Relaxed structures: In0.3125Ga0.6875As0.5625P0.4375/In0.125Ga0.875As on In0.125Al0.875As(001)

Each layer is strained to the substrate's lattice, and an alloy is one quasirandom cell.

Bulk In0.3125Ga0.6875As0.5625P0.4375, strained in its (001) plane (9 As, 11 Ga, 5 In and 7 P atoms), relaxed in r2SCAN+rVV10:
32
Lattice="8.0865 0 0 0 8.0865 0 0 0 11.3408" pbc="T T T"
Ga 8.036 4.123 0.719
Ga 8.031 7.997 0.711
Ga 4.092 4.082 0.765
Ga 4.099 8.045 0.758
P 6.076 4.16 2.048
As 2.009 4.055 2.093
P 6.067 7.96 2.07
As 2.025 8.07 2.122
In 6.09 2.03 3.424
Ga 1.994 2.045 3.507
Ga 2.038 6.036 3.539
Ga 6.056 6.042 3.46
P 4.083 5.966 4.838
P 8.057 6.05 4.751
P 0.077 2.03 4.859
As 3.974 2.127 4.957
In 8.038 4.077 6.334
In 4.058 8.007 6.342
In 8.071 8.049 6.29
Ga 4.1 4.137 6.377
As 2.103 4.168 7.794
P 5.989 4.064 7.86
As 2.001 7.968 7.889
As 6.082 8.084 7.952
Ga 6.047 2.092 9.246
In 2.035 2.048 9.291
Ga 1.977 6.042 9.334
Ga 6.093 6.01 9.275
P 8.07 6.038 10.649
As 4.046 6.056 10.665
As 4.154 2.029 10.78
As 7.974 2.039 10.754

A superlattice of the two layers (36 As, 38 Ga, 10 In and 12 P atoms), relaxed in r2SCAN:
96
Lattice="8.0865 0 0 0 8.0865 0 0 0 34.1002" pbc="T T T"
Ga 4.057 4.075 0.731
Ga 8.08 4.087 0.687
Ga -0.001 8.029 0.731
Ga 4.054 8.036 0.714
P 6.077 4.132 1.98
P 6.056 7.976 2.009
As 2.014 4.066 2.113
As 2.043 8.052 2.163
In 6.079 2.027 3.406
Ga 6.057 6.034 3.401
Ga 2.006 2.045 3.517
Ga 2.039 6.028 3.57
P 8.038 6.046 4.742
P 0.069 2.028 4.849
P 4.103 5.959 4.833
As 3.983 2.125 4.968
In 8.029 4.073 6.334
In 4.066 7.998 6.348
In 8.062 8.046 6.286
Ga 4.107 4.138 6.384
As 2.101 4.169 7.798
P 5.988 4.064 7.874
As 1.997 7.967 7.89
As 6.084 8.084 7.966
In 2.034 2.047 9.304
Ga 6.046 2.093 9.262
Ga 1.973 6.043 9.347
Ga 6.091 6.009 9.292
P 8.065 6.033 10.669
As 4.045 6.062 10.687
As 4.156 2.026 10.801
As 7.969 2.05 10.774
Ga 4.095 4.083 12.123
Ga 8.029 4.127 12.103
Ga 4.103 8.047 12.139
Ga 8.02 8 12.059
P 6.058 4.172 13.442
As 2.023 4.055 13.457
P 6.084 7.961 13.459
As 1.996 8.081 13.465
In 6.097 2.036 14.816
Ga 1.981 2.04 14.868
Ga 2.03 6.055 14.875
Ga 6.051 6.051 14.879
P 0.013 5.979 16.15
P 4.021 6.071 16.226
As 3.957 2.016 16.323
P 0.086 2.126 16.263
Ga 0.04 4.094 17.592
Ga 4.011 4.124 17.626
Ga 4.001 8.009 17.643
In 0.035 8.057 17.605
As 6.077 4.149 18.963
As 2.017 4.078 19.089
As 5.977 7.985 19.053
As 2.1 8.067 19.179
Ga 2.04 2.046 20.521
In 6.052 2.047 20.492
Ga 6.059 6.047 20.515
Ga 2.028 6.052 20.563
As 8.077 6.064 21.95
As 0.085 2.024 21.999
As 3.962 2.033 22.022
As 4.054 6.051 21.957
Ga 0.012 4.053 23.384
Ga 4.034 4.055 23.38
Ga 0.013 8.078 23.384
Ga 4.034 8.073 23.382
As 6.065 0.002 24.791
As 6.052 4.04 24.769
As 2.037 4.054 24.783
As 2.025 8.075 24.805
Ga 2.04 2.037 26.191
Ga 6.049 2.036 26.195
Ga 2.038 6.05 26.189
Ga 6.048 6.05 26.192
As 0.014 5.978 27.543
As 4.043 2.02 27.642
As 0.004 2.108 27.56
As 4.026 6.063 27.625
Ga 0.022 4.054 29.041
Ga 4.03 4.051 29.052
In 0.026 8.077 29.058
Ga 4.025 8.074 29.054
As 6.072 4.124 30.417
As 2.024 4.028 30.508
As 5.971 7.997 30.501
As 2.119 0.014 30.594
Ga 2.043 6.047 31.933
Ga 6.046 6.043 31.938
Ga 2.042 2.036 31.999
In 6.056 2.037 31.967
As 0.01 6.068 33.326
As 4.036 6.038 33.365
As 0.084 2.007 33.477
As 3.969 2.029 33.5
